Relaxed structures: amorphous SiO2/HfO2 with an oxide layer of 50% Be and 50% W

Each slab has the added oxide between SiO2 below and HfO2 above. Learned potentials melted, quenched and relaxed it. DFT then relaxed only its middle, for up to 12 steps.

A slab (Be4Hf24O112Si24W4), relaxed in r2SCAN:
168
Lattice="10.5 0 0 0 10.5 0 0 0 29" pbc="T T F"
O 3.967 4.629 5.034
O 3.258 1.998 5.269
O 1.226 3.705 5.325
O 4.621 7.228 5.367
Si 2.859 3.557 5.629
O 6.643 5.344 5.697
Si 5.016 5.669 5.781
O 6.356 9.007 6.032
O 9.648 1.973 6.098
O 9.304 4.615 6.077
O 8.404 7.239 6.135
O 3.869 9.921 6.086
Si 10.417 3.417 6.308
Si 4.815 8.59 6.301
O 8.76 9.915 6.258
Si 3.644 0.997 6.516
Si 8.084 5.656 6.462
Si 7.81 8.662 6.663
Si 8.967 0.831 7.046
O 5.014 1.647 7.105
O 2.965 3.715 7.24
O 4.716 5.544 7.359
O 7.546 1.38 7.605
O 2.458 1.23 7.658
O 0.539 3.223 7.827
O 4.599 8.04 7.83
O 2.336 6.853 8.014
O 8.011 5.58 8.09
Si 2.073 2.758 8.193
O 9.85 0.458 8.341
Si 6.07 1.26 8.252
Si 3.93 6.607 8.257
O 7.625 8.585 8.297
O 5.637 10.237 8.62
O 10.43 6.488 8.814
O 0.984 8.976 8.906
Si 1.245 7.385 9.093
Si 9.051 5.806 9.315
Si 6.559 9.14 9.387
Si 0.104 10.193 9.525
O 5.982 2.189 9.568
O 2.481 3.071 9.71
O 4.061 6.006 9.744
O 9.31 4.367 10.028
O 5.832 7.967 10.234
O 0.849 0.906 10.318
O 8.47 6.784 10.463
O 7.223 10.079 10.527
O 1.873 7.157 10.596
O 9.693 9.484 10.659
Si 5.959 2.551 11.147
Si 3.164 6.276 11.068
Si 2.889 3.324 11.259
O 4.485 3.139 11.476
O 7.254 3.484 11.469
Si 8.84 3.863 11.5
O 2.613 4.878 11.671
Si 0.558 1.519 11.808
Si 5.639 7.74 11.848
O 9.799 2.593 11.887
O 6.086 1.282 12.145
Si 8.47 6.723 12.085
O 4.186 7.046 12.075
Si 6.776 10.343 12.067
O 1.93 2.341 12.157
Si 9.537 9.557 12.273
O 8.959 5.198 12.49
O 6.895 6.91 12.475
O 5.697 9.22 12.515
O 0.195 0.172 12.713
O 9.407 7.948 12.679
O 8.176 10.229 12.861
O 3.802 10.352 14.396
O 5.883 4.702 14.583
O 4.708 7.421 14.848
O 2.188 7.628 14.833
Be 4.507 1.259 14.975
O 3.166 2.202 15.18
Be 7.226 4.775 15.378
W 3.313 8.99 15.415
O 5.823 1.556 15.524
O 3.251 5.204 15.452
W 4.981 5.864 15.65
O 10.102 6.613 15.815
O 7.149 6.229 15.912
Hf 1.468 6.21 16.101
O 7.768 3.7 16.278
O 1.289 4.11 16.346
O 8.497 9.154 16.269
Be 6.839 2.276 16.35
O 2.005 9.656 16.459
W 2.887 3.235 16.586
O 8.375 1.395 16.682
O 4.559 9.024 16.698
O 4.666 3.665 16.777
Hf 8.555 7.193 16.894
O 4.937 6.083 17.453
W 8.622 10.41 17.539
O 2.057 7.117 17.804
O 10.432 0.326 17.881
O 2.837 1.943 17.903
O 6.787 10.442 18.102
O 6.596 2.563 18.167
Hf 8.435 3.806 18.206
O 6.843 7.827 18.224
O 9.16 5.729 18.299
O 9.957 8.266 18.3
Hf 1.322 9.262 18.412
O 10.371 3.208 18.546
O 2.847 4.43 18.542
Hf 5.232 9.205 18.567
Hf 5.047 4.06 18.737
O 3.241 9.744 18.778
O 6.912 4.865 19.087
Be 1.302 3.905 19.249
O 8.61 0.302 19.542
Hf 2.823 6.269 19.644
Hf 6.753 1.335 19.745
Hf 10.302 1.55 19.734
Hf 3.169 1.072 19.798
Hf 6.501 6.671 19.814
Hf 10.113 6.832 19.762
O 1.044 5.331 19.927
O 1.301 0.169 19.955
O 5.093 0.216 19.964
O 4.672 5.514 20.071
O 4.906 7.971 20.141
O 4.812 2.659 20.175
O 8.386 2.735 20.172
O 1.399 7.908 20.159
O 1.557 2.678 20.267
O 8.326 7.524 20.36
O 3.127 1.486 21.889
O 6.624 1.488 21.887
O 10.122 1.486 21.884
O 3.126 6.737 21.887
O 6.62 6.737 21.889
O 10.125 6.736 21.885
O 3.128 4.013 22.08
O 6.621 4.014 22.081
O 10.126 4.011 22.08
O 3.127 9.263 22.081
O 6.623 9.265 22.079
O 10.125 9.263 22.08
Hf 1.377 2.898 22.367
Hf 4.874 2.896 22.372
Hf 8.373 2.898 22.369
Hf 1.375 8.149 22.366
Hf 4.875 8.146 22.37
Hf 8.374 8.149 22.369
Hf 3.127 0.232 23.472
Hf 6.625 0.234 23.471
Hf 10.126 0.236 23.469
Hf 3.127 5.483 23.471
Hf 6.624 5.482 23.473
Hf 10.126 5.483 23.468
O 1.371 1.529 23.841
O 4.879 1.527 23.847
O 8.377 1.528 23.844
O 1.372 6.777 23.838
O 4.875 6.776 23.845
O 8.376 6.774 23.839
O 1.378 4.335 23.895
O 4.873 4.333 23.902
O 8.374 4.333 23.895
O 1.377 9.588 23.893
O 4.876 9.584 23.898
O 8.374 9.585 23.895

A slab (Be4Hf24O112Si24W4), relaxed in r2SCAN:
168
Lattice="10.5 0 0 0 10.5 0 0 0 30" pbc="T T F"
O 2.502 4.258 5.462
O 5.231 5.897 5.684
O 10.445 3.09 5.88
Si 3.899 4.96 6.111
O 7.493 2.953 6.305
O 7.966 6.501 6.34
O 4.702 3.563 6.439
Si 1.437 3.488 6.475
Si 9.06 3.06 6.82
Si 6.396 6.218 6.828
O 0.376 6.528 6.853
O 2.119 2.193 7.139
O 3.147 6.063 7.084
Si 6.14 3.351 7.188
Si 9.309 6.097 7.223
O 9.16 4.525 7.465
O 5.918 7.503 7.683
O 1.319 4.409 7.834
O 6.425 4.864 7.765
Si 1.668 5.991 7.774
O 9.197 1.808 7.854
O 5.834 2.175 8.257
O 5.696 10.062 8.422
O 3.481 0.656 8.503
Si 2.323 1.757 8.691
O 9.209 6.753 8.672
Si 6.169 8.598 8.843
Si 5.029 0.92 8.922
O 7.749 8.847 9.034
O 0.892 1.212 9.213
Si 9.854 1.72 9.336
O 1.892 6.64 9.254
O 2.81 2.83 9.753
Si 8.822 7.889 9.78
O 9.676 3.218 9.891
O 5.624 7.865 10.194
O 9.141 0.737 10.369
O 5.087 1.081 10.501
O 10.033 8.807 10.459
O 0.162 5.49 10.825
Si 1.699 6.033 10.764
O 2.833 4.911 11.043
O 8.059 7.287 11.071
Si 10.076 4.032 11.208
Si 2.548 3.337 11.264
Si 9.743 10.139 11.38
Si 6.477 7.33 11.505
O 0.955 3.24 11.741
O 6.244 3.03 11.751
O 6.32 5.713 11.847
Si 5.133 1.832 11.927
O 8.677 4.196 12.058
O 3.639 2.56 12.188
O 1.857 6.845 12.184
O 0.47 0.264 12.33
Si 7.041 4.324 12.293
O 8.508 9.878 12.408
O 6.058 8.342 12.668
Be 5.264 9.643 12.898
O 5.484 0.672 12.963
O 3.661 9.374 13.257
Si 1.653 6.168 13.659
Si 0.606 0.795 13.903
O 6.77 4.218 13.912
O 2.311 4.703 14.019
O 0.092 5.999 13.996
Si 8.731 9.698 13.98
O 9.495 8.321 14.22
O 1.01 2.332 14.274
O 9.635 0.452 14.514
O 2.25 7.381 14.622
O 1.687 10.37 14.716
W 2.994 9.029 14.847
O 8.139 6.149 14.909
Si 9.586 6.871 14.931
O 7.361 9.723 14.9
Si 1.921 3.455 15.055
O 4.679 8.679 15.431
W 6.751 5.046 15.56
O 3.209 2.568 15.65
O 5.432 0.971 16.147
O 5.321 3.9 16.069
O 5.845 6.47 16.165
O 1.362 4.098 16.41
O 10.113 7.025 16.402
O 7.829 1.585 16.605
W 7.358 10.395 16.617
O 7.794 4.239 16.777
W 4.575 2.3 16.899
O 2.796 9.181 16.912
O 3 6.362 17.145
Hf 4.416 7.65 17.211
O 8.935 9.787 17.171
Be 7.567 2.819 17.539
Be 9.88 6.855 17.838
O 6.383 9.633 17.938
O 6.047 2.71 18.118
Hf 2.152 4.862 18.115
O 3.7 1.25 18.204
O 3.895 3.769 18.59
O 0.285 5.795 18.616
O 5.132 6.42 18.69
O 8.739 7.555 18.702
O 8.376 2.684 18.863
O 0.913 8.316 18.886
Hf 2.409 9.716 18.926
O 0.868 3.331 19.048
O 0.628 0.361 19.113
O 4.291 8.8 19.065
Hf 9.635 9.406 19.095
O 7.727 5.199 19.214
Hf 5.811 4.627 19.276
Hf 9.571 4.254 19.446
Be 5.793 9.581 19.583
O 2.618 5.956 19.991
O 8.478 0.086 20.094
O 5.799 0.587 20.16
Hf 4.202 1.936 20.199
Hf 7.566 1.707 20.44
Hf 1.032 1.898 20.431
Hf 0.871 6.965 20.442
Hf 4.328 7.182 20.447
O 2.736 0.577 20.459
Hf 7.855 6.857 20.459
O 6.213 8.408 20.687
O 5.936 3.14 20.795
O 2.632 3.055 20.947
O 9.628 5.721 20.868
O 5.918 5.824 20.909
O 9.638 8.33 20.915
O 2.523 8.356 20.891
O 9.619 2.858 20.957
O 0.829 1.929 22.543
O 4.326 1.929 22.544
O 7.828 1.931 22.542
O 0.83 7.179 22.545
O 4.327 7.179 22.546
O 7.831 7.18 22.545
O 0.834 4.456 22.74
O 4.333 4.455 22.739
O 7.834 4.458 22.737
O 0.833 9.705 22.739
O 4.332 9.705 22.739
O 7.833 9.706 22.737
Hf 2.583 3.341 23.029
Hf 6.083 3.342 23.027
Hf 9.583 3.343 23.027
Hf 2.582 8.591 23.031
Hf 6.082 8.593 23.029
Hf 9.582 8.592 23.029
Hf 0.833 0.678 24.127
Hf 4.333 0.678 24.128
Hf 7.833 0.678 24.126
Hf 0.835 5.927 24.13
Hf 4.335 5.926 24.13
Hf 7.834 5.927 24.129
O 2.579 1.971 24.502
O 6.08 1.972 24.498
O 9.58 1.972 24.499
O 2.58 7.221 24.505
O 6.08 7.222 24.501
O 9.582 7.222 24.503
O 2.585 4.779 24.554
O 6.085 4.78 24.553
O 9.584 4.781 24.553
O 2.583 10.029 24.553
O 6.084 10.031 24.552
O 9.583 10.03 24.553

A slab (Be4Hf24O112Si24W4), relaxed in r2SCAN:
168
Lattice="10.5 0 0 0 10.5 0 0 0 29" pbc="T T F"
O 4.016 4.548 5.232
O 9.2 5.596 5.303
O 5.059 8.904 5.312
O 6.581 5.103 5.438
O 1.372 5.433 5.351
O 3.246 7.139 5.411
O 7.426 7.683 5.477
O 7.062 10.428 5.55
O 5.934 2.507 5.595
O 8.515 2.015 5.699
O 2.529 9.743 5.69
Si 2.9 5.617 5.819
O 0.161 3.307 5.871
Si 5.436 4.038 5.903
Si 7.759 6.128 5.886
O 0.315 0.647 6.001
Si 0.003 4.905 6.024
Si 3.629 8.592 5.983
Si 6.535 8.962 5.978
Si 7.073 1.446 6.129
Si 9.963 1.967 6.401
Si 1.467 10.311 6.774
O 2.956 5.472 7.444
O 5.168 4.098 7.518
O 7.894 6.068 7.497
O 0.84 8.974 7.493
O 10.377 5.223 7.623
O 3.792 8.636 7.619
O 6.391 8.9 7.617
O 7.075 1.338 7.747
O 2.117 0.875 7.848
O 9.82 1.981 8.021
O 5.305 6.587 7.978
Si 4.356 5.309 8.242
O 4.625 1.343 8.327
Si 5.158 8.145 8.36
Si 9.157 5.873 8.476
Si 10.497 8.731 8.869
Si 3.194 1.14 9.037
Si 6.11 1.583 9.004
O 9.663 7.347 8.959
O 9.585 10.045 9.038
Si 9.719 1.134 9.379
O 8.653 4.844 9.645
O 6.448 3.039 9.668
O 4.023 5.285 9.814
O 4.997 8.296 9.943
O 3.185 2.453 10.014
O 1.021 8.7 10.123
O 3.06 10.387 10.09
O 6.08 0.456 10.173
O 0.58 1.468 10.256
O 8.506 1.542 10.28
Si 7.427 4.098 10.446
O 6.408 5.26 10.89
Si 2.018 9.571 11.014
Si 4.825 5.304 11.229
Si 4.6 8.207 11.501
Si 3.572 2.581 11.593
Si 5.831 0.424 11.764
Be 8.368 1.848 11.752
O 8.004 3.45 11.842
O 2.934 8.386 11.757
Si 0.811 1.525 11.872
O 4.329 3.955 11.981
O 4.806 6.719 12.047
O 4.577 1.409 12.106
O 5.389 9.413 12.229
O 1.322 10.487 12.163
O 2.08 2.491 12.303
Be 1.899 7.095 12.347
O 7.244 0.821 12.497
O 2.301 5.716 12.454
O 9.92 1.986 12.595
O 0.502 7.678 12.694
O 8.693 9.07 12.794
O 8.958 5.965 13.045
Hf 9.31 3.958 13.44
Be 2.045 4.643 13.418
Be 8.029 10.347 13.482
W 9.425 7.635 13.584
O 0.65 4.233 14.02
O 2.966 4.071 14.699
O 7.898 7.644 14.824
O 8.191 0.189 14.913
O 8.517 3.622 15.103
O 10.483 7.821 15.146
O 5.236 7.809 15.619
O 0.862 2.231 15.943
W 1.689 3.838 15.908
O 6.562 5.505 16.085
O 5.227 0.186 16.219
W 6.73 7.326 16.248
O 0.795 5.378 16.354
Hf 7.193 0.484 16.544
O 8.988 6.184 16.712
O 2.462 0.122 16.86
Hf 7.853 4.218 16.896
W 0.079 7.106 16.889
Hf 0.524 0.393 16.983
O 6.799 2.45 17.015
O 7.27 8.993 17.178
Si 4.039 0.127 17.345
O 10.231 9.059 17.303
O 9.213 1.349 17.42
O 2.549 3.733 17.479
O 1.847 7.39 17.451
O 6.417 7.04 18.226
O 4.236 9.239 18.242
O 4.286 1.452 18.264
O 9.483 4.039 18.305
O 6.536 4.304 18.568
O 10.023 7.107 18.725
O 6.728 0.409 18.758
Hf 5.992 2.3 18.92
O 0.371 0.42 19.028
O 4.019 5.715 19.119
Hf 6.286 8.992 19.102
Hf 9.716 2.178 19.194
Hf 2.946 7.459 19.19
Hf 2.812 4.156 19.508
Hf 10.033 9.056 19.467
O 1.546 5.771 19.686
Hf 9.991 5.327 19.79
Hf 6.182 5.765 19.803
O 8.009 2.488 20.043
O 0.923 3.162 19.958
O 8.132 8.641 20.004
O 4.566 3.236 20.088
O 4.846 7.834 20.129
O 1.291 8.381 20.068
O 8.13 5.837 20.164
O 2.872 4.342 21.669
O 6.374 4.343 21.668
O 9.873 4.342 21.667
O 2.871 9.594 21.68
O 6.374 9.593 21.678
O 9.871 9.594 21.683
O 2.873 1.813 21.867
O 6.37 1.814 21.868
O 9.871 1.815 21.869
O 2.872 7.068 21.872
O 6.371 7.067 21.872
O 9.872 7.067 21.873
Hf 1.122 2.928 22.149
Hf 4.621 2.927 22.152
Hf 8.12 2.929 22.15
Hf 1.122 8.181 22.165
Hf 4.623 8.18 22.162
Hf 8.122 8.181 22.163
Hf 2.872 0.344 23.262
Hf 6.371 0.342 23.261
Hf 9.87 0.346 23.264
Hf 2.871 5.589 23.255
Hf 6.371 5.59 23.255
Hf 9.871 5.588 23.255
O 1.121 4.294 23.625
O 4.623 4.293 23.625
O 8.124 4.295 23.625
O 1.123 9.548 23.64
O 4.626 9.546 23.636
O 8.12 9.547 23.639
O 1.122 1.49 23.679
O 4.62 1.488 23.683
O 8.119 1.49 23.68
O 1.122 6.734 23.683
O 4.62 6.734 23.684
O 8.119 6.734 23.683

A slab (Be4Hf24O112Si24W4), relaxed in r2SCAN:
168
Lattice="10.5 0 0 0 10.5 0 0 0 29" pbc="T T F"
O 6.726 3.791 5.048
O 4.233 2.712 5.117
O 1.91 1.123 5.507
O 9.252 4.657 5.544
Si 5.255 3.833 5.733
O 4.84 5.424 5.711
O 0.233 6.815 5.861
O 0.331 9.541 5.883
Si 3.357 1.663 6.034
Si 7.985 3.82 6.075
O 4.16 0.255 6.261
O 8.543 8.26 6.336
O 8.288 2.269 6.394
Si 10.364 5.351 6.499
Si 10.164 8.204 6.496
Si 1.011 0.326 6.608
O 1.026 4.237 6.642
O 6.202 9.382 6.735
O 4.175 7.852 6.867
Si 4.406 6.244 7.077
Si 4.647 9.438 7.114
O 10.489 1.35 7.314
O 2.946 2.609 7.315
O 5.408 3.419 7.329
Si 7.622 9.087 7.389
O 7.623 4.59 7.466
O 3.037 5.492 7.468
Si 8.918 1.454 7.632
Si 2.288 4.052 7.643
O 8.337 10.475 7.726
O 1.908 10.267 7.833
O 9.9 5.67 8.031
O 10.433 8.205 8.11
Si 6.268 4.406 8.319
O 5.475 5.844 8.286
O 4.267 9.809 8.656
O 7.386 8.302 8.774
O 8.599 2.178 9.03
Si 10.288 6.881 9.037
Si 2.84 10.435 9.121
O 1.89 3.862 9.213
O 2.823 1.447 9.644
O 6.649 3.778 9.757
O 1.101 6.563 9.918
O 9.189 7.213 10.19
Si 7.692 2.615 10.274
Si 7.764 7.968 10.327
Si 2.208 2.744 10.36
O 2.531 9.627 10.489
O 6.805 1.336 10.702
O 7.757 9.392 11.137
O 5.178 9.665 11.066
O 0.846 2.465 11.213
O 6.835 6.933 11.162
O 3.408 3.264 11.31
O 8.72 3.1 11.43
Si 1.181 6.062 11.454
Si 6.549 10.436 11.476
Si 3.666 9.866 11.634
O 0.135 4.888 11.774
O 2.717 5.697 11.753
Si 10.226 3.333 12.045
O 5.236 5.055 11.972
Si 3.737 4.548 12.208
Si 6.187 6.271 12.49
O 0.923 7.265 12.511
O 3.659 0.639 12.562
O 3.311 8.569 12.592
O 6.36 0.343 13.037
O 7.312 5.392 13.393
Si 1.918 8.18 13.368
O 5.46 7.265 13.47
O 10.213 3.027 13.634
Be 4.744 0.587 13.652
O 3.527 4.224 13.791
O 0.968 9.416 13.816
O 8.848 7.905 13.866
Be 4.34 8.172 13.897
O 7.368 2.499 14.004
Be 7.424 0.829 14.064
O 8.947 0.16 14.244
O 2.772 7.504 14.595
O 4.696 9.645 14.561
O 4.562 1.846 14.72
W 7.251 4.098 14.701
W 9.808 9.036 14.682
O 1.979 2.538 15.295
W 3.615 3.201 15.382
O 6.978 0.42 15.578
Hf 0.016 3.162 15.624
O 5.729 4.154 15.617
O 0.664 5.008 15.552
O 8.61 4.215 15.807
Be 8.576 0.411 15.933
O 0.316 7.875 15.862
Hf 1.861 6.361 16.063
W 5.547 9.842 16.223
O 3.447 5.081 16.339
O 9.13 9.495 16.421
O 9.443 1.595 16.49
O 5.88 8.212 16.497
O 4.087 10.46 17.148
O 3.874 2.804 17.205
O 0.779 2.914 17.864
O 6.114 6.181 17.911
O 1.408 6.901 17.914
O 6.398 0.032 17.959
Hf 4.914 4.723 17.966
Hf 10.265 8.373 17.969
O 1.09 10.146 18.052
O 6.125 3.082 18.157
Hf 10.172 1.167 18.398
Hf 4.91 1.419 18.417
O 8.789 7.286 18.451
O 9.221 9.866 18.984
O 3.264 4.88 19.158
O 8.521 1.695 19.399
O 3.258 1.35 19.513
Hf 1.859 3.267 19.537
Hf 7.285 6.523 19.475
O 8.477 4.868 19.571
O 3.349 8.344 19.579
Hf 7.408 3.324 19.735
Hf 2.229 6.668 19.721
Hf 2.262 9.979 19.663
Hf 7.398 10.199 19.666
O 0.803 8.328 20.043
O 0.774 1.476 20.111
O 5.892 4.838 20.108
O 6.522 8.422 20.065
O 6.019 1.318 20.151
O 0.933 4.909 20.15
O 1.982 3.149 21.761
O 7.232 3.152 21.76
O 1.979 6.64 21.762
O 7.231 6.642 21.762
O 1.978 10.14 21.758
O 7.228 10.145 21.756
O 9.951 10.144 21.948
O 4.704 3.142 21.96
O 9.953 3.143 21.954
O 4.702 6.64 21.961
O 9.952 6.642 21.958
O 4.699 10.138 21.954
Hf 0.565 1.393 22.24
Hf 5.813 1.39 22.242
Hf 0.568 4.893 22.244
Hf 5.819 4.892 22.248
Hf 0.565 8.392 22.241
Hf 5.814 8.39 22.244
Hf 3.229 3.139 23.348
Hf 8.48 3.141 23.344
Hf 3.228 6.637 23.349
Hf 8.48 6.642 23.347
Hf 3.227 10.136 23.345
Hf 8.479 10.142 23.34
O 1.931 1.394 23.714
O 7.183 1.396 23.713
O 1.935 4.892 23.722
O 7.186 4.895 23.723
O 1.931 8.389 23.717
O 7.183 8.397 23.715
O 4.372 1.384 23.767
O 9.624 1.39 23.765
O 4.378 4.888 23.774
O 9.627 4.891 23.768
O 4.373 8.389 23.772
O 9.624 8.395 23.766

A slab (Be4Hf24O112Si24W4), relaxed in r2SCAN:
168
Lattice="10.5 0 0 0 10.5 0 0 0 30" pbc="T T F"
O 2.177 1.953 5.35
O 4.917 3.121 5.612
O 10.025 1.533 5.768
O 7.594 2.522 5.864
O 1.139 9.95 5.87
O 7.888 10.375 5.997
Si 1.027 1.058 6.128
Si 3.613 2.255 6.123
O 4.228 0.771 6.297
Si 8.544 1.323 6.413
Si 6.32 3.353 6.449
O 7.317 7.693 6.394
O 6.665 4.953 6.457
O 0.892 7.412 6.609
O 9.104 5.886 6.73
O 3.289 8.769 6.748
Si 1.653 8.799 6.917
O 0.946 4.78 6.951
Si 7.544 6.204 7.037
Si 7.343 9.203 6.997
Si 0.102 6.146 7.259
Si 4.272 9.977 7.267
O 3.107 3.1 7.423
O 5.803 9.532 7.389
O 1.308 1.248 7.734
O 6.145 2.661 7.928
Si 2.081 4.221 7.958
O 8.712 1.345 8.057
O 3.034 5.487 8.314
O 8.376 9.32 8.277
O 1.35 9.315 8.459
O 7.179 6.339 8.616
O 3.615 0.023 8.652
Si 2.012 0.276 8.845
O 10.498 6.438 8.838
Si 8.544 0.18 9.181
O 5.128 4.383 9.325
O 1.49 3.73 9.387
Si 5.763 2.929 9.499
Si 4.055 5.521 9.575
O 4.876 6.897 9.768
O 7.115 0.346 9.918
Si 6.494 6.852 10.027
O 9.719 0.007 10.249
O 9.039 4.707 10.157
O 1.694 0.907 10.251
Si 10.072 5.921 10.306
O 4.758 1.995 10.418
O 7.088 3.099 10.389
O 6.861 8.316 10.665
Si 1.855 4.291 10.872
O 3.264 5.077 10.919
Si 7.782 4.348 11.133
O 6.857 5.723 11.149
O 0.785 5.42 11.247
O 9.461 7.098 11.226
Si 6.84 9.863 11.181
Si 1.685 1.454 11.755
O 5.41 10.273 11.786
Si 4.643 1.226 11.874
O 1.801 3.062 11.894
Si 9.697 10.415 11.878
O 8.092 10.256 12.2
O 3.092 0.891 12.333
O 0.233 1.066 12.39
O 10.371 9.105 12.531
O 8.194 3.921 12.591
Si 9.681 7.67 12.718
O 5.25 2.04 13.121
O 8.284 7.69 13.487
O 0.304 6.873 13.659
Be 8.472 4.181 14.021
Be 7.253 6.765 14.059
O 10.049 4.337 14.342
Be 5.573 1.331 14.399
O 6.573 0.102 14.533
O 2.273 4.703 14.511
O 7.539 5.407 14.66
O 6.103 7.645 14.705
W 0.717 5.541 14.837
O 5.219 4.238 15.288
W 6.891 9.083 15.412
O 9.232 1.017 15.471
O 7.745 3.173 15.486
Hf 3.447 3.295 15.499
O 4.615 1.512 15.647
Si 6.719 4.474 15.729
O 2.304 6.9 15.824
O 1.704 2.412 15.851
O 2.901 9.537 15.967
O 8.489 8.742 16.091
O 0.033 5.873 16.466
W 8.795 2.048 16.741
O 0.419 8.732 16.835
O 5.957 9.391 16.886
Hf 4.216 0.078 17.005
W 2.116 8.19 16.98
Be 9.485 8.24 17.149
O 9.908 3.533 17.219
O 6.852 4.907 17.259
O 3.235 3.826 17.394
O 7.359 1.411 17.663
Hf 1.299 2.581 17.741
O 2.744 1.068 17.901
O 10.173 1.215 17.916
O 3.665 8.667 18.2
O 9.066 7.303 18.328
Hf 10.095 5.41 18.519
O 1.56 7.076 18.488
O 4.859 6.088 18.82
O 4.907 0.484 19.014
O 1.294 4.366 18.958
O 8.486 9.83 19.106
Hf 3.363 4.75 19.19
Hf 6.568 4.806 19.199
O 1.315 9.809 19.299
O 8.532 4.562 19.371
Hf 6.864 0.477 19.562
O 4.984 3.526 19.632
Hf 2.977 0.362 19.806
Hf 10.118 0.404 19.797
O 1.426 1.863 19.91
Hf 4.748 7.808 20.019
O 8.421 1.739 20.086
Hf 8.422 8.006 20.151
O 6.443 8.967 20.161
Hf 1.361 8.003 20.298
O 6.779 6.443 20.444
O 10.263 6.428 20.439
O 3.059 6.42 20.505
O 3.246 9.021 20.731
O 10.073 9.007 20.806
O 3.127 3.923 21.249
O 6.731 3.886 21.363
O 6.394 1.279 21.512
O 10.205 3.836 21.461
O 3.325 1.395 21.58
O 10.256 1.316 21.668
Hf 1.398 2.858 21.803
Hf 4.945 2.92 21.802
Hf 8.493 2.877 21.78
O 1.415 7.324 22.226
O 4.917 7.323 22.22
O 8.429 7.32 22.224
Hf 3.186 5.79 22.422
Hf 6.691 5.787 22.422
Hf 10.187 5.786 22.424
O 1.435 4.801 22.921
O 4.937 4.803 22.919
O 8.435 4.797 22.93
O 1.42 9.894 22.902
O 4.925 9.896 22.89
O 8.42 9.89 22.905
Hf 3.167 0.495 23.439
Hf 10.165 0.493 23.45
Hf 6.668 0.495 23.451
O 1.425 1.831 23.605
O 4.924 1.831 23.607
O 8.426 1.827 23.622
Hf 1.422 8.226 24.031
Hf 4.923 8.231 24.026
Hf 8.426 8.223 24.032
O 3.176 6.976 24.163
O 6.676 6.978 24.16
O 10.177 6.972 24.169
O 3.178 9.417 24.742
O 6.666 9.416 24.751
O 10.172 9.413 24.751
